Relaxed structures from a DFT study of a neutral Sn atom on Si's site in clean Si(001)-2×1, strained by −3.0% in its plane

They can include metastable forms and reference structures, such as a clean host or a free molecule. Learned potentials proposed many of the starting structures, and made any amorphous part.

A slab (H32Si223Sn), relaxed in r2SCAN+rVV10 with the first 64 atoms held:
256
Lattice="14.9135 0 0 0 14.9135 0 0 0 32.5" pbc="T T F"
H 1.111 1.864 6
H 2.618 1.864 6
H 4.839 1.864 6
H 6.346 1.864 6
H 8.568 1.864 6
H 10.074 1.864 6
H 12.296 1.864 6
H 13.803 1.864 6
H 1.111 5.593 6
H 2.618 5.593 6
H 4.839 5.593 6
H 6.346 5.593 6
H 8.568 5.593 6
H 10.074 5.593 6
H 12.296 5.593 6
H 13.803 5.593 6
H 1.111 9.321 6
H 2.618 9.321 6
H 4.839 9.321 6
H 6.346 9.321 6
H 8.568 9.321 6
H 10.074 9.321 6
H 12.296 9.321 6
H 13.803 9.321 6
H 1.111 13.049 6
H 2.618 13.049 6
H 4.839 13.049 6
H 6.346 13.049 6
H 8.568 13.049 6
H 10.074 13.049 6
H 12.296 13.049 6
H 13.803 13.049 6
Si 0 1.864 6.993
Si 3.728 1.864 6.993
Si 7.457 1.864 6.993
Si 11.185 1.864 6.993
Si 0 5.593 6.993
Si 3.728 5.593 6.993
Si 7.457 5.593 6.993
Si 11.185 5.593 6.993
Si 0 9.321 6.993
Si 3.728 9.321 6.993
Si 7.457 9.321 6.993
Si 11.185 9.321 6.993
Si 0 13.049 6.993
Si 3.728 13.049 6.993
Si 7.457 13.049 6.993
Si 11.185 13.049 6.993
Si 0 0 8.38
Si 3.728 0 8.38
Si 7.457 0 8.38
Si 11.185 0 8.38
Si 0 3.728 8.38
Si 3.728 3.728 8.38
Si 7.457 3.728 8.38
Si 11.185 3.728 8.38
Si 0 7.457 8.38
Si 3.728 7.457 8.38
Si 7.457 7.457 8.38
Si 11.185 7.457 8.38
Si 0 11.185 8.38
Si 3.728 11.185 8.38
Si 7.457 11.185 8.38
Si 11.185 11.185 8.38
Si 1.864 0 9.764
Si 5.592 0 9.771
Si 9.321 0 9.765
Si 13.049 0 9.767
Si 1.864 3.728 9.765
Si 5.593 3.728 9.772
Si 9.321 3.728 9.765
Si 13.05 3.728 9.772
Si 1.864 7.457 9.765
Si 5.592 7.457 9.771
Si 9.321 7.457 9.765
Si 13.049 7.457 9.771
Si 1.864 11.186 9.765
Si 5.593 11.186 9.772
Si 9.321 11.186 9.765
Si 13.05 11.186 9.772
Si 1.864 9.321 11.15
Si 1.865 1.863 11.151
Si 5.593 1.863 11.163
Si 9.32 1.863 11.151
Si 13.049 1.86 11.159
Si 1.864 5.592 11.15
Si 5.593 5.593 11.163
Si 9.321 5.592 11.15
Si 13.049 5.593 11.162
Si 5.593 9.321 11.163
Si 9.321 9.321 11.15
Si 13.049 9.321 11.163
Si 1.865 13.05 11.151
Si 5.593 13.051 11.163
Si 9.32 13.05 11.151
Si 13.049 13.054 11.159
Si 0.005 1.858 12.542
Si 3.722 1.863 12.547
Si 7.463 1.862 12.547
Si 11.18 1.859 12.543
Si 0.007 5.592 12.545
Si 3.721 5.592 12.546
Si 7.464 5.592 12.546
Si 11.178 5.593 12.546
Si 0.007 9.32 12.545
Si 3.721 9.322 12.546
Si 7.464 9.321 12.546
Si 11.178 9.321 12.546
Si 0.005 13.055 12.543
Si 3.722 13.051 12.547
Si 7.463 13.051 12.547
Si 11.18 13.055 12.543
Si 0.02 0 13.941
Si 3.721 0 13.94
Si 7.473 0 13.941
Si 11.175 0 13.941
Si 0.002 3.722 13.927
Si 3.712 3.727 13.935
Si 7.464 3.727 13.934
Si 11.174 3.723 13.929
Si 0.017 7.456 13.936
Si 3.719 7.457 13.934
Si 7.475 7.456 13.935
Si 11.177 7.457 13.936
Si 0.002 11.19 13.927
Si 3.712 11.187 13.935
Si 7.464 11.186 13.934
Si 11.174 11.191 13.928
Si 5.597 0 15.308
Si 13.055 0 15.303
Si 1.851 3.717 15.337
Si 5.588 3.727 15.301
Si 9.322 3.718 15.337
Si 13.045 3.728 15.301
Si 5.597 7.457 15.298
Si 13.054 7.457 15.302
Si 1.851 11.197 15.337
Si 5.588 11.186 15.301
Si 9.322 11.196 15.337
Si 13.045 11.185 15.301
Si 1.874 0 15.359
Si 9.323 0 15.359
Si 1.87 7.457 15.35
Si 9.326 7.457 15.35
Si 5.593 1.867 16.688
Si 13.05 1.865 16.683
Si 1.851 5.576 16.731
Si 5.592 5.593 16.678
Si 9.333 5.577 16.732
Si 13.05 5.593 16.682
Si 1.851 9.337 16.731
Si 5.593 9.32 16.679
Si 9.333 9.336 16.732
Si 13.05 9.321 16.683
Si 5.593 13.047 16.687
Si 13.05 13.048 16.682
Si 1.87 1.867 16.757
Si 9.316 1.867 16.756
Si 1.87 13.047 16.756
Si 9.316 13.047 16.756
Si 3.769 1.871 18.119
Si 7.418 1.866 18.119
Si 11.219 1.869 18.105
Si 14.881 1.865 18.106
Si 3.745 5.564 18.079
Si 7.438 5.572 18.081
Si 11.22 5.591 18.106
Si 14.878 5.597 18.107
Si 3.745 9.349 18.08
Si 7.439 9.343 18.082
Si 11.219 9.322 18.107
Si 14.879 9.318 18.108
Si 3.769 13.043 18.119
Si 7.417 13.048 18.119
Si 11.22 13.043 18.104
Si 14.881 13.049 18.106
Si 3.636 7.456 19.395
Si 7.486 7.457 19.414
Si 3.77 0 19.502
Si 7.374 0 19.512
Si 11.215 -0.001 19.484
Si 14.842 0 19.495
Si 3.813 3.734 19.519
Si 7.42 3.734 19.509
Si 11.264 3.73 19.501
Si 14.883 3.732 19.493
Si 11.227 7.456 19.496
Si 14.819 7.457 19.509
Si 3.813 11.18 19.519
Si 7.42 11.181 19.509
Si 11.264 11.183 19.501
Si 14.883 11.183 19.493
Si 1.847 0.001 20.779
Si 1.886 3.733 20.785
Si 9.345 3.731 20.783
Si 1.813 7.458 20.791
Si 9.322 7.455 20.788
Si 1.886 11.184 20.785
Si 9.345 11.182 20.784
Si 9.302 14.912 20.778
Si 5.561 0 21.013
Si 13.017 -0.001 20.971
Si 5.627 3.707 21.023
Si 13.083 3.731 20.988
Sn 5.544 7.457 21.047
Si 13.012 7.456 20.992
Si 5.627 11.208 21.023
Si 13.083 11.183 20.988
Si 1.867 1.866 22.148
Si 9.326 1.863 22.146
Si 9.326 13.049 22.15
Si 1.868 13.051 22.149
Si 1.872 5.59 22.166
Si 9.307 5.589 22.162
Si 1.871 9.326 22.164
Si 9.307 9.322 22.159
Si 5.595 1.851 22.443
Si 13.052 1.857 22.398
Si 13.045 5.593 22.415
Si 13.045 9.32 22.415
Si 5.595 13.063 22.444
Si 13.051 13.056 22.399
Si 5.592 5.449 22.585
Si 5.592 9.465 22.584
Si 0.085 1.737 23.693
Si 7.568 1.754 23.72
Si 3.626 1.985 23.725
Si 11.107 1.976 23.696
Si 11.093 5.471 23.712
Si 0.084 5.709 23.711
Si 0.084 9.204 23.71
Si 11.092 9.44 23.71
Si 3.627 12.927 23.728
Si 11.108 12.936 23.7
Si 0.085 13.175 23.693
Si 7.567 13.163 23.725
Si 3.597 5.437 23.79
Si 7.579 5.681 23.782
Si 7.58 9.237 23.778
Si 3.596 9.475 23.787
Si 2.718 -0.001 24.451
Si 10.202 -0.001 24.452
Si 0.954 3.716 24.47
Si 8.511 3.709 24.507
Si 2.73 7.456 24.494
Si 10.207 7.456 24.478
Si 0.954 11.196 24.47
Si 8.512 11.209 24.508
Si 0.518 0 25.241
Si 0.519 7.457 25.243
Si 8.008 0.003 25.252
Si 3.131 3.69 25.303
Si 10.719 3.711 25.254
Si 8.013 7.46 25.282
Si 3.131 11.22 25.303
Si 10.72 11.199 25.255

A slab (H32Si223Sn), relaxed in r2SCAN+rVV10 with the first 64 atoms held:
256
Lattice="14.9135 0 0 0 14.9135 0 0 0 32.5" pbc="T T F"
H 1.111 1.864 6
H 2.618 1.864 6
H 4.839 1.864 6
H 6.346 1.864 6
H 8.568 1.864 6
H 10.074 1.864 6
H 12.296 1.864 6
H 13.803 1.864 6
H 1.111 5.593 6
H 2.618 5.593 6
H 4.839 5.593 6
H 6.346 5.593 6
H 8.568 5.593 6
H 10.074 5.593 6
H 12.296 5.593 6
H 13.803 5.593 6
H 1.111 9.321 6
H 2.618 9.321 6
H 4.839 9.321 6
H 6.346 9.321 6
H 8.568 9.321 6
H 10.074 9.321 6
H 12.296 9.321 6
H 13.803 9.321 6
H 1.111 13.049 6
H 2.618 13.049 6
H 4.839 13.049 6
H 6.346 13.049 6
H 8.568 13.049 6
H 10.074 13.049 6
H 12.296 13.049 6
H 13.803 13.049 6
Si 0 1.864 6.993
Si 3.728 1.864 6.993
Si 7.457 1.864 6.993
Si 11.185 1.864 6.993
Si 0 5.593 6.993
Si 3.728 5.593 6.993
Si 7.457 5.593 6.993
Si 11.185 5.593 6.993
Si 0 9.321 6.993
Si 3.728 9.321 6.993
Si 7.457 9.321 6.993
Si 11.185 9.321 6.993
Si 0 13.049 6.993
Si 3.728 13.049 6.993
Si 7.457 13.049 6.993
Si 11.185 13.049 6.993
Si 0 0 8.38
Si 3.728 0 8.38
Si 7.457 0 8.38
Si 11.185 0 8.38
Si 0 3.728 8.38
Si 3.728 3.728 8.38
Si 7.457 3.728 8.38
Si 11.185 3.728 8.38
Si 0 7.457 8.38
Si 3.728 7.457 8.38
Si 7.457 7.457 8.38
Si 11.185 7.457 8.38
Si 0 11.185 8.38
Si 3.728 11.185 8.38
Si 7.457 11.185 8.38
Si 11.185 11.185 8.38
Si 1.865 0 9.759
Si 5.593 0 9.772
Si 9.321 0 9.764
Si 13.049 0 9.772
Si 1.864 3.728 9.764
Si 5.592 3.728 9.772
Si 9.321 3.728 9.765
Si 13.049 3.728 9.772
Si 1.864 7.457 9.763
Si 5.593 7.457 9.772
Si 9.321 7.457 9.764
Si 13.049 7.457 9.772
Si 1.864 11.186 9.764
Si 5.592 11.186 9.772
Si 9.321 11.185 9.765
Si 13.049 11.186 9.772
Si 1.865 1.86 11.145
Si 9.321 1.863 11.15
Si 1.864 5.593 11.147
Si 9.321 5.593 11.15
Si 1.864 9.32 11.147
Si 9.321 9.321 11.15
Si 1.865 13.053 11.145
Si 9.321 13.05 11.15
Si 5.593 1.864 11.165
Si 13.049 1.864 11.165
Si 5.593 5.592 11.164
Si 13.05 5.592 11.164
Si 5.592 9.321 11.163
Si 13.05 9.321 11.163
Si 5.593 13.05 11.165
Si 13.049 13.05 11.165
Si 0.011 1.858 12.542
Si 3.718 1.86 12.544
Si 7.466 1.863 12.548
Si 11.175 1.863 12.547
Si 0.01 5.592 12.544
Si 3.719 5.594 12.544
Si 7.465 5.592 12.546
Si 11.177 5.593 12.546
Si 0.009 9.321 12.544
Si 3.719 9.32 12.544
Si 7.465 9.321 12.546
Si 11.177 9.322 12.545
Si 7.466 13.05 12.548
Si 0.012 13.055 12.542
Si 3.718 13.054 12.544
Si 11.175 13.051 12.548
Si 0.007 0 13.94
Si 3.71 0.001 13.941
Si 7.465 0 13.939
Si 11.165 0.001 13.94
Si 0.027 3.722 13.927
Si 3.712 3.726 13.927
Si 7.476 3.728 13.937
Si 11.174 3.729 13.935
Si 0.012 7.456 13.934
Si 3.71 7.457 13.936
Si 7.466 7.456 13.935
Si 11.169 7.457 13.935
Si 0.027 11.191 13.927
Si 3.712 11.188 13.927
Si 7.476 11.185 13.937
Si 11.174 11.186 13.935
Si 5.588 0 15.305
Si 13.041 0 15.306
Si 5.589 3.722 15.285
Si 13.064 3.716 15.282
Si 5.588 7.457 15.299
Si 9.317 7.457 15.349
Si 13.048 7.456 15.296
Si 5.589 11.191 15.286
Si 13.064 11.198 15.282
Si 1.857 0 15.357
Si 9.313 0 15.358
Si 1.87 3.729 15.354
Si 9.327 3.731 15.357
Si 1.86 7.457 15.354
Si 1.87 11.185 15.353
Si 9.327 11.182 15.357
Si 5.587 1.87 16.679
Si 13.044 1.866 16.683
Si 5.584 5.581 16.664
Si 13.067 5.576 16.655
Si 5.585 9.332 16.665
Si 13.068 9.337 16.655
Si 5.587 13.044 16.678
Si 13.043 13.047 16.683
Si 1.86 1.866 16.756
Si 9.317 1.867 16.757
Si 1.868 5.594 16.755
Si 9.323 5.599 16.756
Si 1.868 9.32 16.756
Si 9.323 9.315 16.756
Si 1.86 13.048 16.756
Si 9.317 13.046 16.757
Si 3.762 1.864 18.109
Si 7.413 1.878 18.107
Si 11.216 1.866 18.113
Si 14.871 1.869 18.109
Si 3.77 5.596 18.109
Si 7.406 5.578 18.091
Si 11.248 5.572 18.079
Si 14.878 5.592 18.106
Si 3.77 9.318 18.109
Si 7.406 9.336 18.092
Si 11.249 9.339 18.078
Si 14.878 9.323 18.106
Si 7.413 13.036 18.106
Si 11.215 13.046 18.114
Si 14.871 13.046 18.108
Si 3.762 13.05 18.108
Si 7.314 7.456 19.437
Si 11.435 7.456 19.406
Si 3.799 0 19.502
Si 7.393 0 19.473
Si 11.249 -0.001 19.505
Si 14.866 0.001 19.491
Si 3.763 3.731 19.496
Si 7.374 3.737 19.513
Si 11.217 3.734 19.503
Si 14.829 3.733 19.503
Si 3.812 7.457 19.509
Si 14.906 7.458 19.497
Si 3.763 11.184 19.496
Si 7.374 11.177 19.513
Si 11.217 11.177 19.503
Si 14.829 11.183 19.503
Si 1.874 0.001 20.773
Si 1.84 3.73 20.774
Si 9.297 3.703 20.79
Sn 9.399 7.45 20.828
Si 1.9 7.458 20.776
Si 1.84 11.187 20.773
Si 9.297 11.201 20.789
Si 9.304 14.909 20.752
Si 5.614 0.001 20.993
Si 13.069 0.001 20.992
Si 5.556 3.731 21.002
Si 13.014 3.73 20.999
Si 5.606 7.458 21.018
Si 13.131 7.458 21.008
Si 5.557 11.185 21.002
Si 13.015 11.185 20.999
Si 9.294 1.832 22.124
Si 1.854 1.865 22.142
Si 1.868 5.593 22.143
Si 1.868 9.323 22.141
Si 1.854 13.051 22.144
Si 9.296 13.072 22.123
Si 9.329 5.427 22.326
Si 9.327 9.474 22.323
Si 5.589 1.864 22.421
Si 13.038 1.864 22.418
Si 5.602 5.587 22.441
Si 13.05 5.59 22.435
Si 5.603 9.329 22.441
Si 13.05 9.326 22.434
Si 5.589 13.052 22.421
Si 13.038 13.051 22.419
Si 3.627 1.747 23.702
Si 11.058 1.757 23.666
Si 0.083 1.981 23.706
Si 7.543 1.994 23.712
Si 0.101 5.471 23.71
Si 3.634 5.711 23.711
Si 3.633 9.206 23.71
Si 0.102 9.44 23.707
Si 0.083 12.929 23.707
Si 7.545 12.924 23.709
Si 3.627 13.172 23.704
Si 11.06 13.166 23.669
Si 7.514 5.447 23.809
Si 11.155 5.694 23.832
Si 11.152 9.229 23.828
Si 7.514 9.471 23.811
Si 8.439 0.003 24.435
Si 2.73 3.729 24.455
Si 10.198 3.735 24.506
Si 0.998 7.455 24.456
Si 8.421 7.459 24.492
Si 2.729 11.189 24.454
Si 10.195 11.189 24.505
Si 0.985 14.912 24.451
Si 3.185 0.002 25.241
Si 10.64 0.005 25.216
Si 0.53 3.724 25.246
Si 3.196 7.459 25.245
Si 0.53 11.186 25.246
Si 7.977 3.681 25.331
Si 10.62 7.462 25.285
Si 7.976 11.239 25.331

A slab (H32Si223Sn), relaxed in r2SCAN+rVV10 with the first 64 atoms held:
256
Lattice="14.9135 0 0 0 14.9135 0 0 0 32.5" pbc="T T F"
H 1.111 1.864 6
H 2.618 1.864 6
H 4.839 1.864 6
H 6.346 1.864 6
H 8.568 1.864 6
H 10.074 1.864 6
H 12.296 1.864 6
H 13.803 1.864 6
H 1.111 5.593 6
H 2.618 5.593 6
H 4.839 5.593 6
H 6.346 5.593 6
H 8.568 5.593 6
H 10.074 5.593 6
H 12.296 5.593 6
H 13.803 5.593 6
H 1.111 9.321 6
H 2.618 9.321 6
H 4.839 9.321 6
H 6.346 9.321 6
H 8.568 9.321 6
H 10.074 9.321 6
H 12.296 9.321 6
H 13.803 9.321 6
H 1.111 13.049 6
H 2.618 13.049 6
H 4.839 13.049 6
H 6.346 13.049 6
H 8.568 13.049 6
H 10.074 13.049 6
H 12.296 13.049 6
H 13.803 13.049 6
Si 0 1.864 6.993
Si 3.728 1.864 6.993
Si 7.457 1.864 6.993
Si 11.185 1.864 6.993
Si 0 5.593 6.993
Si 3.728 5.593 6.993
Si 7.457 5.593 6.993
Si 11.185 5.593 6.993
Si 0 9.321 6.993
Si 3.728 9.321 6.993
Si 7.457 9.321 6.993
Si 11.185 9.321 6.993
Si 0 13.049 6.993
Si 3.728 13.049 6.993
Si 7.457 13.049 6.993
Si 11.185 13.049 6.993
Si 0 0 8.38
Si 3.728 0 8.38
Si 7.457 0 8.38
Si 11.185 0 8.38
Si 0 3.728 8.38
Si 3.728 3.728 8.38
Si 7.457 3.728 8.38
Si 11.185 3.728 8.38
Si 0 7.457 8.38
Si 3.728 7.457 8.38
Si 7.457 7.457 8.38
Si 11.185 7.457 8.38
Si 0 11.185 8.38
Si 3.728 11.185 8.38
Si 7.457 11.185 8.38
Si 11.185 11.185 8.38
Si 1.864 0 9.759
Si 5.593 0 9.772
Si 9.321 0 9.764
Si 13.049 0 9.772
Si 1.864 3.728 9.764
Si 5.593 3.728 9.772
Si 9.321 3.728 9.765
Si 13.05 3.728 9.772
Si 1.864 7.457 9.763
Si 5.592 7.457 9.772
Si 9.321 7.457 9.764
Si 13.049 7.457 9.772
Si 1.864 11.186 9.764
Si 5.593 11.186 9.772
Si 9.321 11.186 9.765
Si 13.05 11.186 9.772
Si 1.863 1.86 11.145
Si 9.321 1.863 11.15
Si 1.864 5.593 11.147
Si 9.321 5.593 11.15
Si 1.864 9.32 11.147
Si 9.321 9.321 11.15
Si 1.863 13.053 11.145
Si 9.321 13.05 11.15
Si 5.593 1.864 11.165
Si 13.049 1.864 11.165
Si 5.592 5.592 11.163
Si 13.05 5.592 11.163
Si 5.592 9.321 11.164
Si 13.049 9.321 11.164
Si 5.593 13.05 11.165
Si 13.049 13.05 11.165
Si 0.011 1.859 12.544
Si 3.717 1.859 12.542
Si 7.467 1.863 12.548
Si 11.176 1.864 12.548
Si 0.009 5.593 12.544
Si 3.719 5.593 12.544
Si 7.465 5.592 12.545
Si 11.177 5.592 12.546
Si 0.01 9.319 12.544
Si 3.719 9.322 12.544
Si 7.465 9.321 12.545
Si 11.177 9.322 12.546
Si 0.01 13.053 12.544
Si 3.717 13.055 12.542
Si 7.467 13.05 12.547
Si 11.176 13.05 12.548
Si 0.019 0 13.941
Si 3.721 0 13.94
Si 7.477 0 13.94
Si 11.177 0 13.939
Si 0.017 3.725 13.927
Si 3.702 3.723 13.927
Si 7.468 3.728 13.935
Si 11.166 3.729 13.937
Si 0.018 7.456 13.936
Si 3.716 7.457 13.934
Si 7.473 7.456 13.935
Si 11.176 7.457 13.935
Si 0.016 11.187 13.927
Si 3.702 11.191 13.927
Si 7.468 11.185 13.935
Si 11.166 11.185 13.937
Si 5.601 0 15.306
Si 13.054 0 15.305
Si 5.578 3.716 15.282
Si 13.053 3.722 15.285
Si 5.594 7.457 15.296
Si 9.325 7.457 15.349
Si 13.054 7.457 15.299
Si 5.578 11.198 15.282
Si 13.053 11.191 15.285
Si 1.872 0 15.357
Si 9.329 0 15.358
Si 1.858 3.729 15.354
Si 9.315 3.731 15.357
Si 1.869 7.457 15.354
Si 1.858 11.185 15.353
Si 9.315 11.182 15.357
Si 5.598 1.867 16.683
Si 13.055 1.87 16.679
Si 5.574 5.576 16.655
Si 13.058 5.581 16.664
Si 5.574 9.337 16.655
Si 13.058 9.332 16.665
Si 5.598 13.047 16.683
Si 13.055 13.043 16.678
Si 1.868 1.866 16.756
Si 9.325 1.867 16.757
Si 1.861 5.594 16.755
Si 9.319 5.599 16.756
Si 1.861 9.32 16.755
Si 9.319 9.315 16.756
Si 1.868 13.048 16.756
Si 9.325 13.046 16.757
Si 3.771 1.868 18.108
Si 7.426 1.867 18.114
Si 11.229 1.877 18.106
Si 14.88 1.864 18.109
Si 3.764 5.591 18.106
Si 7.393 5.574 18.078
Si 11.236 5.577 18.091
Si 14.872 5.596 18.109
Si 3.764 9.322 18.106
Si 7.394 9.341 18.079
Si 11.236 9.335 18.091
Si 14.872 9.319 18.11
Si 3.771 13.045 18.108
Si 7.426 13.047 18.113
Si 11.229 13.035 18.106
Si 14.879 13.05 18.108
Si 7.207 7.457 19.406
Si 11.328 7.456 19.437
Si 3.775 0 19.491
Si 7.393 0 19.504
Si 11.249 -0.001 19.472
Si 14.843 0 19.502
Si 3.813 3.732 19.503
Si 7.425 3.736 19.503
Si 11.268 3.736 19.512
Si 14.879 3.731 19.496
Si 3.736 7.457 19.497
Si 14.83 7.457 19.509
Si 3.813 11.181 19.503
Si 7.425 11.178 19.503
Si 11.268 11.176 19.513
Si 14.879 11.184 19.496
Si 1.854 0.001 20.773
Si 1.888 3.729 20.774
Si 9.345 3.707 20.79
Si 1.828 7.457 20.776
Sn 9.243 7.454 20.828
Si 1.888 11.187 20.774
Si 9.345 11.205 20.79
Si 9.338 14.912 20.751
Si 5.572 0 20.991
Si 13.027 0 20.992
Si 5.627 3.73 20.999
Si 13.085 3.73 21.001
Si 5.511 7.457 21.009
Si 13.036 7.457 21.017
Si 5.627 11.185 20.999
Si 13.085 11.184 21.002
Si 9.346 1.834 22.122
Si 1.873 1.865 22.142
Si 1.86 5.593 22.143
Si 1.86 9.323 22.142
Si 1.874 13.051 22.144
Si 9.346 13.077 22.124
Si 9.313 5.431 22.325
Si 9.313 9.478 22.324
Si 5.603 1.863 22.418
Si 13.052 1.863 22.421
Si 5.591 5.59 22.434
Si 13.039 5.586 22.441
Si 5.592 9.325 22.435
Si 13.039 9.328 22.441
Si 5.603 13.051 22.419
Si 13.052 13.051 22.421
Si 0.101 1.744 23.702
Si 7.583 1.754 23.665
Si 3.644 1.983 23.705
Si 11.097 1.993 23.709
Si 3.626 5.472 23.709
Si 0.095 5.709 23.71
Si 0.095 9.204 23.71
Si 3.626 9.441 23.708
Si 3.645 12.931 23.707
Si 11.097 12.923 23.71
Si 0.101 13.169 23.703
Si 7.582 13.163 23.669
Si 11.128 5.446 23.81
Si 7.487 5.692 23.831
Si 7.489 9.226 23.83
Si 11.127 9.469 23.809
Si 10.2 0.001 24.433
Si 2.743 0 24.451
Si 0.998 3.726 24.455
Si 8.444 3.732 24.505
Si 2.729 7.457 24.457
Si 10.22 7.457 24.493
Si 0.998 11.186 24.455
Si 8.443 11.185 24.509
Si 0.542 0 25.241
Si 8.001 0.003 25.216
Si 3.198 3.725 25.245
Si 0.531 7.457 25.246
Si 3.197 11.187 25.245
Si 10.664 3.678 25.33
Si 8.021 7.459 25.286
Si 10.664 11.236 25.33
